Relaxed structures from a DFT study of O on N's site at the I2 stacking fault on (0001) in InN (P63mc)

They can include metastable forms and reference structures, such as a clean host or a free molecule. Learned potentials proposed many of the starting structures, and made any amorphous part.

A guest at one site (In96N95O, charge +1), relaxed in r2SCAN:
192
Lattice="10.6427 -6.1446 0 0 12.2892 0 -1.7738 -1.0241 22.9259" pbc="T T T"
N 5.321 -3.072 2.153
N 8.869 -3.073 2.155
N 0.001 0 2.157
N 3.546 0 2.158
N 7.095 0 2.154
N 1.773 3.071 2.158
N 5.321 3.072 2.155
N 8.869 3.072 2.154
N 0 6.144 2.153
N 3.547 6.144 2.154
N 7.095 6.145 2.153
N 1.773 9.217 2.155
In 8.868 -5.121 2.842
In 3.547 -2.049 2.842
In 7.094 -2.048 2.841
In 1.773 1.024 2.847
In 5.322 1.024 2.842
In 8.869 1.024 2.841
In -0.001 4.097 2.842
In 3.547 4.097 2.842
In 7.095 4.096 2.84
In 1.773 7.168 2.841
In 5.321 7.168 2.841
In -0.001 10.24 2.842
N 8.868 -5.121 5.017
N 3.548 -2.049 5.017
N 7.095 -2.049 5.012
N 1.774 1.024 5.027
N 5.322 1.023 5.017
N 8.869 1.024 5.013
N 0 4.097 5.017
N 3.547 4.097 5.017
N 7.095 4.096 5.012
N 1.774 7.169 5.012
N 5.321 7.168 5.013
N -0.001 10.241 5.017
In 5.324 -3.074 5.699
In 8.868 -3.072 5.698
In -0.005 -0.003 5.696
In 3.552 -0.003 5.696
In 7.097 -0.002 5.698
In 1.774 3.077 5.696
In 5.323 3.073 5.698
In 8.867 3.071 5.699
In 0 6.147 5.699
In 3.548 6.147 5.699
In 7.093 6.143 5.698
In 1.774 9.215 5.698
N 5.323 -3.072 7.872
N 8.87 -3.072 7.871
N 0.002 0 7.887
N 3.548 0 7.887
N 7.096 -0.001 7.872
N 1.775 3.072 7.887
N 5.323 3.072 7.871
N 8.869 3.073 7.872
N 0.002 6.145 7.872
N 3.548 6.145 7.872
N 7.096 6.144 7.872
N 1.775 9.216 7.871
In 1.775 1.024 8.488
In 8.862 -5.117 8.558
In 3.55 -2.057 8.558
In 7.096 -2.048 8.563
In 5.331 1.027 8.558
In 8.87 1.024 8.561
In -0.006 4.102 8.558
In 3.555 4.102 8.558
In 7.096 4.097 8.563
In 1.775 7.168 8.564
In 5.322 7.169 8.56
In 0 10.232 8.558
N 8.882 -5.128 10.736
N 7.102 -2.051 10.74
N 3.55 -2.035 10.736
O 1.775 1.024 10.742
N 5.312 1.016 10.736
N 8.87 1.024 10.738
N 0.014 4.09 10.736
N 3.537 4.09 10.736
N 7.092 4.093 10.74
N 1.775 7.174 10.74
N 5.323 7.168 10.738
N 0.001 10.255 10.736
In 7.094 -4.098 11.447
In 8.87 -1.021 11.447
In 7.1 2.047 11.448
In 5.323 5.124 11.447
In -0.001 8.191 11.447
In 3.552 8.191 11.447
In 1.775 -1.09 11.468
In 5.333 -1.03 11.453
In -0.056 2.081 11.468
In 3.607 2.081 11.468
In 1.775 5.132 11.453
In 8.861 5.115 11.452
N 7.101 -4.1 13.616
N 1.775 -1.01 13.61
N 5.326 -1.026 13.619
N 8.875 -1.027 13.616
N 0.013 2.041 13.609
N 3.537 2.041 13.609
N 7.092 2.045 13.616
N 1.775 5.123 13.619
N 5.317 5.118 13.616
N 8.867 5.118 13.619
N 0.001 8.198 13.616
N 3.549 8.198 13.616
In 5.327 -3.075 14.327
In 8.869 -3.072 14.328
In -0.007 -0.005 14.331
In 3.557 -0.005 14.331
In 7.1 -0.003 14.327
In 1.775 3.081 14.331
In 5.324 3.072 14.328
In 8.866 3.07 14.327
In 0.001 6.149 14.327
In 3.549 6.149 14.327
In 7.093 6.142 14.327
In 1.775 9.215 14.328
N 5.324 -3.073 16.489
N 8.873 -3.075 16.487
N 0.001 0 16.488
N 3.548 0 16.489
N 7.097 -0.002 16.489
N 1.775 3.072 16.489
N 5.319 3.07 16.487
N 8.868 3.072 16.489
N 0.001 6.146 16.489
N 3.548 6.146 16.489
N 7.095 6.143 16.489
N 1.775 9.22 16.487
In 7.097 -4.098 17.189
In 1.775 -1.023 17.193
In 5.324 -1.026 17.19
In 8.871 -1.025 17.189
In 0.002 2.047 17.193
In 3.547 2.047 17.194
In 7.095 2.047 17.189
In 1.775 5.122 17.19
In 5.321 5.12 17.189
In 8.868 5.119 17.19
In 0 8.194 17.189
In 3.549 8.194 17.189
N 7.096 -4.097 19.353
N 1.774 -1.024 19.356
N 5.321 -1.024 19.354
N 8.87 -1.025 19.354
N 0.001 2.047 19.356
N 3.547 2.047 19.356
N 7.095 2.048 19.353
N 1.774 5.12 19.354
N 5.322 5.12 19.353
N 8.87 5.12 19.354
N 0.001 8.193 19.354
N 3.547 8.193 19.354
In 7.096 -0.001 20.05
In 3.548 6.144 20.05
In 5.322 -3.073 20.05
In 8.869 -3.073 20.052
In 0 -0.001 20.053
In 3.548 -0.001 20.053
In 1.774 3.072 20.053
In 5.322 3.072 20.052
In 8.869 3.072 20.051
In 0 6.145 20.05
In 7.096 6.144 20.051
In 1.774 9.217 20.052
N 5.321 -3.073 22.217
N 8.869 -3.073 22.219
N 0 -0.001 22.22
N 3.547 -0.001 22.22
N 7.095 -0.001 22.217
N 1.773 3.071 22.22
N 5.321 3.072 22.218
N 8.869 3.072 22.218
N 0 6.145 22.218
N 3.547 6.144 22.217
N 7.095 6.144 22.218
N 1.773 9.217 22.219
In 7.095 -4.097 22.91
In 1.773 -1.024 22.913
In 5.321 -1.025 22.91
In 8.869 -1.025 22.909
In 0 2.047 22.913
In 3.547 2.048 22.911
In 7.095 2.048 22.909
In 1.774 5.12 22.91
In 5.321 5.12 22.909
In 8.869 5.12 22.912
In 0 8.193 22.91
In 3.547 8.192 22.909

A guest at one site (In96N95O, charge +1), relaxed in r2SCAN:
192
Lattice="10.6427 -6.1446 0 0 12.2892 0 -1.7738 -1.0241 22.9259" pbc="T T T"
N 5.322 -3.072 2.153
N 8.87 -3.072 2.153
N 0.001 0 2.153
N 3.548 0 2.155
N 7.095 0 2.155
N 1.774 3.072 2.155
N 5.322 3.072 2.157
N 8.87 3.072 2.155
N 0.001 6.145 2.153
N 3.548 6.144 2.155
N 7.096 6.145 2.155
N 1.774 9.217 2.153
In 8.87 -5.12 2.845
In 3.548 -2.048 2.846
In 7.096 -2.048 2.845
In 1.774 1.024 2.847
In 5.322 1.024 2.848
In 8.869 1.024 2.846
In 0 4.096 2.846
In 3.548 4.097 2.848
In 7.096 4.097 2.847
In 1.774 7.169 2.845
In 5.322 7.169 2.846
In 0.001 10.241 2.845
N 8.87 -5.121 5.015
N 3.548 -2.047 5.016
N 7.096 -2.048 5.015
N 1.774 1.024 5.018
N 5.322 1.024 5.018
N 8.869 1.024 5.015
N 0.001 4.096 5.016
N 3.548 4.096 5.018
N 7.095 4.096 5.016
N 1.775 7.169 5.015
N 5.321 7.169 5.015
N 0 10.242 5.015
In 5.322 -3.072 5.702
In 8.869 -3.072 5.702
In 0 0 5.704
In 3.548 0 5.705
In 7.096 0 5.704
In 1.774 3.072 5.705
In 5.322 3.072 5.705
In 8.87 3.072 5.702
In 0.001 6.145 5.702
In 3.548 6.145 5.704
In 7.096 6.145 5.702
In 1.774 9.217 5.702
N 5.322 -3.072 7.874
N 8.869 -3.072 7.873
N 0.001 0 7.878
N 3.548 0.001 7.88
N 7.095 0 7.878
N 1.775 3.072 7.88
N 5.321 3.072 7.88
N 8.87 3.072 7.874
N 0.001 6.145 7.874
N 3.548 6.144 7.878
N 7.096 6.145 7.873
N 1.774 9.217 7.873
In 8.868 -5.12 8.563
In 3.548 -2.051 8.562
In 7.096 -2.05 8.563
In 1.771 1.023 8.56
In 5.324 1.023 8.56
In 8.871 1.025 8.563
In -0.002 4.098 8.562
In 3.548 4.1 8.56
In 7.098 4.098 8.562
In 1.773 7.17 8.563
In 5.323 7.17 8.563
In 0 10.239 8.563
N 8.869 -5.121 10.742
N 3.548 -2.049 10.741
N 7.096 -2.048 10.742
N 8.869 1.024 10.742
N -0.001 4.097 10.741
N 7.096 4.097 10.741
N 1.774 7.169 10.742
N 5.321 7.169 10.742
N 0 10.241 10.742
N 1.775 1.025 10.758
N 5.32 1.025 10.758
N 3.548 4.095 10.758
In 7.095 -4.096 11.437
In 1.773 -1.033 11.435
In 5.322 -1.033 11.435
In 8.868 -1.023 11.44
In 3.548 2.048 11.37
In -0.008 2.052 11.435
In 7.103 2.052 11.435
In 1.766 5.126 11.435
In 5.329 5.125 11.435
In 8.87 5.121 11.44
In 0 8.193 11.437
In 3.548 8.191 11.44
N 7.095 -4.097 13.614
N 1.773 -1.011 13.613
N 5.322 -1.011 13.613
N 8.873 -1.027 13.616
N 0.011 2.041 13.613
O 3.547 2.048 13.623
N 7.083 2.041 13.613
N 1.785 5.114 13.613
N 5.309 5.114 13.613
N 8.864 5.118 13.616
N 0 8.193 13.614
N 3.547 8.198 13.616
In 5.324 -3.075 14.321
In 8.866 -3.074 14.321
In 3.547 -0.067 14.344
In -0.009 -0.005 14.326
In 7.104 -0.005 14.326
In 1.716 3.105 14.344
In 5.379 3.105 14.344
In 8.872 3.071 14.321
In -0.001 6.148 14.321
In 7.096 6.148 14.321
In 3.547 6.155 14.326
In 1.771 9.215 14.321
N 5.321 -3.068 16.484
N 8.872 -3.074 16.484
N -0.002 -0.001 16.487
N 3.548 0.01 16.481
N 7.096 -0.001 16.487
N 1.783 3.067 16.48
N 5.312 3.067 16.481
N 8.865 3.07 16.484
N 0.003 6.142 16.484
N 3.547 6.146 16.487
N 7.092 6.142 16.484
N 1.774 9.221 16.484
In 7.095 -4.097 17.186
In 1.768 -1.025 17.192
In 5.327 -1.025 17.193
In 8.872 -1.026 17.188
In -0.003 2.043 17.192
In 3.548 2.048 17.205
In 7.099 2.043 17.193
In 1.776 5.126 17.193
In 5.319 5.126 17.193
In 8.866 5.118 17.188
In 0 8.193 17.186
In 3.548 8.196 17.188
N 7.095 -4.096 19.349
N 0 8.193 19.349
N 1.776 -1.023 19.351
N 5.32 -1.023 19.351
N 8.869 -1.024 19.351
N 0.002 2.049 19.351
N 3.548 2.048 19.357
N 7.093 2.049 19.352
N 1.774 5.118 19.351
N 5.321 5.118 19.352
N 8.869 5.12 19.35
N 3.548 8.193 19.351
In 5.322 -3.073 20.051
In 8.869 -3.072 20.051
In 0 0 20.052
In 3.548 -0.002 20.058
In 7.096 0 20.052
In 1.773 3.073 20.058
In 5.323 3.073 20.059
In 8.87 3.072 20.051
In 0 6.145 20.051
In 3.548 6.145 20.053
In 7.096 6.145 20.051
In 1.774 9.216 20.051
N 5.322 -3.072 22.215
N 8.869 -3.073 22.215
N 0 0 22.216
N 3.548 0 22.22
N 7.095 0 22.216
N 1.774 3.072 22.22
N 5.321 3.072 22.22
N 8.869 3.072 22.215
N 0.001 6.145 22.215
N 3.548 6.145 22.216
N 7.095 6.144 22.215
N 1.774 9.217 22.215
In 3.548 -4.096 22.912
In 7.095 -4.096 22.912
In 1.773 -1.024 22.914
In 5.322 -1.024 22.914
In 0 2.048 22.915
In 3.548 2.048 22.917
In 7.096 2.048 22.914
In -1.773 5.12 22.912
In 1.774 5.121 22.914
In 5.322 5.121 22.914
In 0 8.193 22.912
In -1.774 11.265 22.912

A guest at one site (In96N95O, charge +1), relaxed in r2SCAN:
192
Lattice="10.6427 -6.1446 0 0 12.2892 0 -1.7738 -1.0241 22.9259" pbc="T T T"
N 5.322 -3.072 2.15
N 0.001 6.145 2.15
N 8.869 -3.073 2.156
N 0.001 0 2.17
N 3.548 0.001 2.156
N 7.096 0 2.15
N 1.775 3.072 2.156
N 5.322 3.072 2.15
N 8.871 3.072 2.156
N 3.548 6.145 2.15
N 7.096 6.146 2.156
N 1.774 9.217 2.156
In 8.865 -5.118 2.839
In 3.55 -2.049 2.836
In 7.094 -2.047 2.836
In 1.779 1.027 2.839
In 5.324 1.025 2.836
In 8.869 1.022 2.836
In 0.001 4.099 2.836
In 3.55 4.098 2.836
In 7.094 4.095 2.836
In 1.775 7.166 2.836
In 5.32 7.17 2.836
In 0.001 10.235 2.839
N 8.87 -5.121 5.032
N 3.552 -2.05 5.009
N 7.096 -2.048 5.01
N 1.774 1.024 5.032
N 5.322 1.024 5.01
N 8.87 1.025 5.01
N 0.001 4.1 5.009
N 3.548 4.096 5.01
N 7.092 4.094 5.009
N 1.774 7.169 5.01
N 5.322 7.168 5.01
N 0.001 10.241 5.032
In 0.001 0 5.628
In 5.325 -3.074 5.699
In 8.871 -3.06 5.695
In 3.558 -0.007 5.694
In 7.096 0 5.696
In 1.773 3.084 5.695
In 5.318 3.07 5.699
In 8.859 3.068 5.694
In 0.001 6.149 5.699
In 3.548 6.145 5.696
In 7.086 6.138 5.695
In 1.785 9.212 5.694
N 5.329 -3.076 7.869
N 8.884 -3.076 7.866
O 0 0 7.869
N 3.537 -0.01 7.866
N 7.096 0 7.867
N 1.76 3.068 7.866
N 5.315 3.069 7.869
N 8.866 3.087 7.866
N 3.548 6.145 7.867
N 7.107 6.135 7.866
N 0.001 6.153 7.869
N 1.778 9.232 7.866
In 8.812 -5.087 8.587
In 3.56 -2.055 8.578
In 7.097 -2.044 8.57
In 5.324 1.022 8.57
In 8.866 1.024 8.57
In 1.832 1.058 8.588
In 0.001 4.111 8.578
In 3.547 4.1 8.57
In 7.083 4.09 8.578
In 1.778 7.168 8.57
In 5.319 7.166 8.57
In 0.001 10.174 8.587
N 8.882 -5.128 10.73
N 3.552 -2.05 10.743
N 7.101 -2.05 10.739
N 1.761 1.017 10.73
N 5.317 1.021 10.739
N 8.869 1.03 10.739
N 0 4.101 10.743
N 3.542 4.094 10.739
N 7.092 4.094 10.743
N 1.775 7.175 10.739
N 5.327 7.165 10.739
N 0 10.256 10.73
In 7.095 -4.096 11.453
In 1.782 -1.029 11.455
In 5.326 -1.026 11.454
In 8.869 -1.019 11.454
In 3.549 2.049 11.453
In 7.091 2.046 11.454
In 0 2.058 11.455
In 1.774 5.126 11.454
In 5.317 5.118 11.454
In 8.861 5.116 11.455
In 0 8.192 11.453
In 3.552 8.19 11.454
N 7.1 -4.099 13.617
N 1.773 -1.024 13.618
N 5.323 -1.025 13.621
N 8.87 -1.022 13.621
N 0 2.048 13.618
N 3.543 2.046 13.617
N 7.093 2.048 13.621
N 1.773 5.123 13.621
N 5.32 5.119 13.621
N 8.87 5.121 13.618
N 0 8.198 13.617
N 3.55 8.192 13.621
In 5.324 -3.074 14.327
In 8.87 -3.07 14.328
In 0 0 14.327
In 3.549 -0.002 14.327
In 7.095 0 14.329
In 1.773 3.074 14.327
In 5.319 3.071 14.327
In 8.867 3.072 14.327
In 0 6.147 14.327
In 3.548 6.145 14.329
In 7.094 6.143 14.328
In 1.776 9.217 14.327
N 5.323 -3.073 16.491
N 8.869 -3.072 16.491
N 0 0 16.49
N 3.547 -0.001 16.491
N 7.095 0 16.493
N 1.773 3.072 16.491
N 5.32 3.072 16.491
N 8.869 3.073 16.491
N 0 6.146 16.491
N 3.548 6.144 16.493
N 7.096 6.144 16.491
N 1.774 9.217 16.491
In 7.096 -4.097 17.189
In 1.773 -1.024 17.189
In 5.322 -1.025 17.188
In 8.87 -1.024 17.188
In 0 2.048 17.189
In 3.547 2.048 17.189
In 7.095 2.049 17.189
In 1.774 5.121 17.188
In 5.322 5.12 17.189
In 8.869 5.121 17.19
In 0 8.194 17.189
In 3.548 8.193 17.188
N 7.096 -4.097 19.356
N 1.773 -1.024 19.356
N 5.322 -1.024 19.355
N 8.87 -1.024 19.355
N 0 2.047 19.356
N 3.548 2.048 19.356
N 7.096 2.049 19.356
N 1.774 5.121 19.355
N 5.323 5.121 19.356
N 8.869 5.121 19.357
N 0 8.194 19.356
N 3.548 8.193 19.355
In 5.322 -3.073 20.047
In 8.869 -3.073 20.048
In 3.548 0 20.047
In 7.095 0 20.047
In 1.774 3.072 20.047
In 5.322 3.072 20.048
In 0 6.145 20.047
In 3.548 6.144 20.047
In 1.774 9.217 20.048
In 0 0 20.051
In 8.869 3.073 20.051
In 7.096 6.144 20.051
N 5.323 -3.073 22.217
N 8.869 -3.073 22.219
N -0.001 -0.001 22.222
N 3.547 -0.001 22.217
N 7.095 0.001 22.217
N 1.773 3.072 22.217
N 5.322 3.072 22.219
N 8.869 3.074 22.222
N 0.001 6.146 22.217
N 3.549 6.144 22.217
N 7.097 6.144 22.222
N 1.774 9.217 22.219
In 7.096 -4.096 22.907
In -1.773 -1.024 22.914
In 1.774 -1.024 22.907
In 5.322 -1.024 22.904
In 8.869 -1.023 22.904
In 0.001 2.048 22.907
In 3.547 2.048 22.904
In 7.096 2.048 22.907
In 1.774 5.121 22.904
In 5.322 5.121 22.907
In 0 8.193 22.907
In 3.549 8.192 22.904

A guest at one site (In96N95O, charge +1), relaxed in r2SCAN:
192
Lattice="10.6427 -6.1446 0 0 12.2892 0 -1.7738 -1.0241 22.9259" pbc="T T T"
N 5.321 -3.072 2.152
N 8.869 -3.073 2.152
N 0 0 2.156
N 3.547 0 2.156
N 7.095 0 2.152
N 1.774 3.072 2.156
N 5.322 3.072 2.152
N 8.87 3.073 2.152
N 0 6.144 2.152
N 3.548 6.144 2.152
N 7.096 6.145 2.152
N 1.774 9.217 2.152
In 7.095 -2.048 2.848
In 8.869 1.024 2.848
In 7.096 4.097 2.848
In 1.774 7.168 2.848
In 5.322 7.169 2.848
In 8.869 -5.12 2.851
In 3.548 -2.049 2.85
In 1.774 1.024 2.853
In 5.322 1.025 2.85
In -0.001 4.097 2.85
In 3.548 4.096 2.85
In 0 10.24 2.851
N 8.87 -5.121 5.017
N 3.547 -2.048 5.017
N 7.096 -2.049 5.015
N 1.773 1.024 5.019
N 5.321 1.024 5.017
N 8.87 1.025 5.015
N 0 4.096 5.017
N 3.548 4.096 5.017
N 7.096 4.097 5.015
N 1.774 7.169 5.015
N 5.322 7.169 5.015
N 0 10.241 5.017
In 5.321 -3.072 5.708
In 8.869 -3.073 5.709
In 0 0 5.711
In 3.548 0 5.71
In 7.096 0 5.706
In 1.774 3.072 5.71
In 5.323 3.073 5.708
In 8.869 3.073 5.709
In 0 6.144 5.708
In 3.548 6.145 5.706
In 7.096 6.145 5.709
In 1.774 9.217 5.709
N 5.321 -3.071 7.877
N 8.87 -3.073 7.879
N 0.001 0 7.881
N 3.547 0.001 7.88
N 7.096 0 7.875
N 1.775 3.071 7.879
N 5.324 3.073 7.878
N 8.871 3.073 7.879
N 0.001 6.143 7.877
N 3.548 6.145 7.875
N 7.097 6.145 7.879
N 1.774 9.217 7.879
In 8.87 -5.121 8.572
In 3.548 -2.048 8.569
In 7.095 -2.048 8.567
In 1.774 1.024 8.572
In 5.323 1.024 8.567
In 8.869 1.023 8.567
In 0.001 4.096 8.569
In 3.549 4.097 8.567
In 7.097 4.097 8.57
In 1.775 7.168 8.567
In 5.321 7.169 8.567
In 0.001 10.241 8.572
N 7.095 -2.048 10.744
N 5.323 1.024 10.744
N 8.869 1.023 10.744
N 3.549 4.097 10.744
N 1.775 7.168 10.744
N 5.321 7.169 10.744
N 8.871 -5.121 10.755
N 3.547 -2.048 10.75
N 1.773 1.023 10.754
N 0.001 4.095 10.75
N 7.097 4.097 10.75
N 0.001 10.242 10.755
In 7.092 -4.094 11.439
In 1.777 -1.026 11.442
In 5.323 -1.023 11.44
In 8.868 -1.023 11.44
In 7.096 2.046 11.44
In 0.001 2.051 11.442
In 3.552 2.05 11.439
In 1.776 5.121 11.44
In 5.321 5.121 11.44
In 8.867 5.119 11.442
In 0.001 8.188 11.439
In 3.548 8.191 11.44
N 7.092 -4.094 13.618
N 1.774 -1.024 13.642
N 5.322 -1.024 13.619
N 8.869 -1.026 13.619
N 0.001 2.047 13.642
N 7.097 2.048 13.619
N 3.553 2.05 13.618
N 1.775 5.119 13.619
N 5.323 5.121 13.619
N 8.871 5.12 13.642
N 0.001 8.187 13.618
N 3.547 8.192 13.619
In 0.001 -0.001 14.248
In 5.318 -3.07 14.314
In 8.859 -3.068 14.311
In 3.558 0.007 14.31
In 7.096 -0.001 14.312
In 1.786 3.076 14.311
In 5.326 3.074 14.314
In 8.872 3.06 14.31
In 0.001 6.139 14.314
In 3.548 6.144 14.312
In 7.087 6.151 14.311
In 1.773 9.204 14.311
N 5.316 -3.07 16.484
N 8.867 -3.087 16.481
O 0.001 -0.001 16.487
N 3.538 0.009 16.481
N 7.096 -0.001 16.482
N 1.778 3.057 16.481
N 5.329 3.075 16.484
N 8.884 3.076 16.481
N 0.001 6.137 16.484
N 3.549 6.144 16.482
N 7.107 6.153 16.481
N 1.761 9.221 16.481
In 7.085 -4.09 17.19
In 1.834 -1.059 17.202
In 5.325 -1.023 17.183
In 8.867 -1.023 17.183
In 7.097 2.044 17.183
In 0.001 2.115 17.202
In 3.56 2.054 17.191
In 1.778 5.121 17.183
In 5.32 5.122 17.183
In 8.812 5.086 17.202
In 0.001 8.179 17.19
In 3.548 8.189 17.183
N 1.766 -1.019 19.339
N 5.319 -1.023 19.346
N 8.87 -1.029 19.346
N 0.001 2.037 19.34
N 7.1 2.05 19.346
N 1.775 5.116 19.346
N 5.326 5.122 19.346
N 8.879 5.125 19.34
N 3.545 8.194 19.346
N 7.094 -4.096 19.351
N 3.551 2.049 19.351
N 0.001 8.19 19.351
In 7.096 -0.001 20.048
In 3.548 6.144 20.049
In 5.318 -3.071 20.051
In 8.865 -3.073 20.054
In 0.001 -0.001 20.065
In 3.551 0.004 20.054
In 1.78 3.072 20.054
In 5.326 3.074 20.051
In 8.872 3.067 20.054
In 0.001 6.14 20.051
In 7.093 6.148 20.054
In 1.772 9.212 20.054
N 5.322 -3.073 22.213
N 8.871 -3.074 22.213
N 0 0 22.218
N 3.546 -0.001 22.213
N 7.095 0 22.211
N 1.772 3.07 22.213
N 5.322 3.072 22.213
N 8.87 3.074 22.213
N 0 6.144 22.213
N 3.548 6.144 22.211
N 7.098 6.143 22.213
N 1.774 9.219 22.213
In 7.095 -4.097 22.914
In 1.775 -1.025 22.92
In 5.322 -1.024 22.914
In 0 2.049 22.92
In 3.549 2.048 22.914
In 7.095 2.048 22.913
In -1.774 5.12 22.913
In 1.774 5.12 22.914
In 5.322 5.12 22.913
In 0 8.192 22.914
In 3.548 8.192 22.913
In -1.774 11.264 22.92

A guest at one site (In96N95O, charge +1), relaxed in r2SCAN:
192
Lattice="10.6427 -6.1446 0 0 12.2892 0 -1.7738 -1.0241 22.9259" pbc="T T T"
N 5.327 -3.074 2.145
N 8.882 -3.076 2.141
O 0 0.001 2.144
N 3.536 -0.008 2.141
N 7.095 0.001 2.142
N 1.76 3.069 2.141
N 5.315 3.07 2.145
N 8.866 3.088 2.141
N 3.547 6.146 2.142
N 7.106 6.137 2.141
N 0 6.153 2.145
N 1.776 9.232 2.141
In 7.095 -2.043 2.843
In 5.324 1.023 2.843
In 8.866 1.024 2.843
In 3.547 4.101 2.843
In 1.777 7.169 2.843
In 5.319 7.168 2.843
In 8.811 -5.086 2.861
In 3.559 -2.053 2.85
In 1.832 1.059 2.861
In 0 4.111 2.85
In 7.084 4.091 2.85
In 0 10.175 2.861
N 8.878 -5.125 4.999
N 3.549 -2.048 5.011
N 7.099 -2.049 5.006
N 1.764 1.02 4.999
N 5.318 1.023 5.006
N 8.869 1.03 5.006
N 0 4.1 5.011
N 3.544 4.096 5.006
N 7.093 4.097 5.011
N 1.774 7.174 5.006
N 5.325 7.168 5.006
N 0 10.253 4.999
In 5.325 -3.073 5.711
In 8.871 -3.067 5.714
In 0 0.001 5.725
In 3.55 -0.003 5.714
In 7.095 0.001 5.709
In 1.771 3.078 5.714
In 5.318 3.072 5.711
In 8.864 3.073 5.714
In 3.548 6.146 5.709
In 7.092 6.142 5.714
In 0 6.15 5.711
In 1.779 9.218 5.714
N 5.321 -3.071 7.873
N 8.869 -3.074 7.873
N 0 0.001 7.878
N 3.545 0.003 7.873
N 7.095 0.001 7.872
N 1.774 3.071 7.873
N 5.322 3.074 7.873
N 8.871 3.075 7.873
N 0 6.146 7.873
N 3.548 6.146 7.872
N 7.098 6.147 7.873
N 1.772 9.22 7.873
In 8.868 -5.119 8.584
In 3.548 -2.047 8.577
In 7.095 -2.047 8.577
In 1.775 1.026 8.584
In 5.322 1.026 8.577
In 8.869 1.025 8.577
In 0 4.098 8.577
In 3.548 4.098 8.577
In 7.095 4.098 8.578
In 1.774 7.17 8.577
In 5.321 7.17 8.577
In 0 10.241 8.584
N 3.547 -2.047 10.747
N 7.095 -2.047 10.747
N 5.321 1.025 10.747
N 8.869 1.025 10.747
N 0 4.097 10.747
N 3.547 4.098 10.747
N 7.095 4.098 10.747
N 1.773 7.17 10.747
N 5.321 7.17 10.747
N 8.869 -5.12 10.751
N 1.774 1.025 10.751
N 0 10.243 10.751
In 7.094 -4.095 11.454
In 1.774 -1.023 11.456
In 5.321 -1.023 11.452
In 8.869 -1.023 11.453
In 0 2.05 11.456
In 7.095 2.049 11.453
In 3.549 2.05 11.454
In 1.774 5.122 11.452
In 5.321 5.122 11.453
In 8.868 5.121 11.457
In -0.001 8.193 11.454
In 3.547 8.194 11.453
N 7.095 -4.096 13.627
N 1.772 -1.023 13.628
N 5.321 -1.023 13.625
N 8.868 -1.023 13.626
N -0.001 2.049 13.628
N 3.548 2.05 13.627
N 7.095 2.05 13.626
N 1.773 5.122 13.625
N 5.322 5.122 13.626
N 8.868 5.121 13.629
N -0.001 8.194 13.627
N 3.547 8.194 13.626
In 5.321 -3.071 14.324
In 8.868 -3.071 14.325
In -0.001 0.001 14.328
In 3.547 0.001 14.324
In 7.094 0.001 14.323
In 1.773 3.073 14.324
In 5.321 3.074 14.325
In 8.868 3.074 14.327
In -0.001 6.146 14.324
In 3.547 6.145 14.323
In 7.095 6.145 14.327
In 1.773 9.218 14.325
N 5.321 -3.071 16.493
N 8.868 -3.072 16.495
N -0.002 0 16.499
N 3.546 0.001 16.493
N 7.094 0.002 16.493
N 1.772 3.073 16.493
N 5.321 3.074 16.495
N 8.868 3.075 16.498
N -0.001 6.147 16.493
N 3.548 6.145 16.493
N 7.096 6.145 16.498
N 1.773 9.218 16.495
In 7.094 -4.095 17.183
In 1.773 -1.023 17.183
In 5.321 -1.023 17.18
In 8.868 -1.022 17.18
In 0 2.05 17.183
In 3.547 2.049 17.18
In 7.094 2.049 17.183
In 1.773 5.122 17.18
In 5.32 5.122 17.183
In 8.868 5.122 17.19
In -0.001 8.194 17.183
In 3.548 8.193 17.18
N 7.094 -4.096 19.358
N 1.773 -1.022 19.358
N 5.321 -1.023 19.352
N 8.868 -1.022 19.351
N 0 2.049 19.358
N 3.547 2.049 19.352
N 7.095 2.049 19.358
N 1.773 5.122 19.352
N 5.321 5.123 19.358
N 8.868 5.122 19.371
N -0.001 8.194 19.358
N 3.547 8.194 19.351
In 5.319 -3.07 20.038
In 8.868 -3.068 20.037
In 0.005 0.004 20.04
In 3.549 0.002 20.038
In 7.094 -0.001 20.038
In 1.775 3.075 20.038
In 5.319 3.072 20.037
In 8.868 3.068 20.04
In 0 6.143 20.038
In 3.545 6.147 20.038
In 7.089 6.149 20.04
In 1.775 9.217 20.037
N 5.321 -3.071 22.211
N 8.868 -3.067 22.21
N 0 0.001 22.233
N 3.547 0.001 22.211
N 7.095 0.002 22.211
N 1.773 3.073 22.211
N 5.317 3.072 22.21
N 8.868 3.073 22.233
N -0.001 6.146 22.211
N 3.547 6.146 22.211
N 7.094 6.146 22.233
N 1.777 9.216 22.21
In 8.869 5.122 22.827
In 3.55 -4.097 22.9
In 7.096 -4.083 22.895
In 1.783 -1.03 22.895
In 5.321 -1.023 22.897
In 8.869 -1.019 22.9
In 3.544 2.048 22.9
In 7.084 2.045 22.896
In -0.002 2.061 22.895
In 1.773 5.122 22.897
In 5.311 5.115 22.896
In 0.01 8.189 22.896
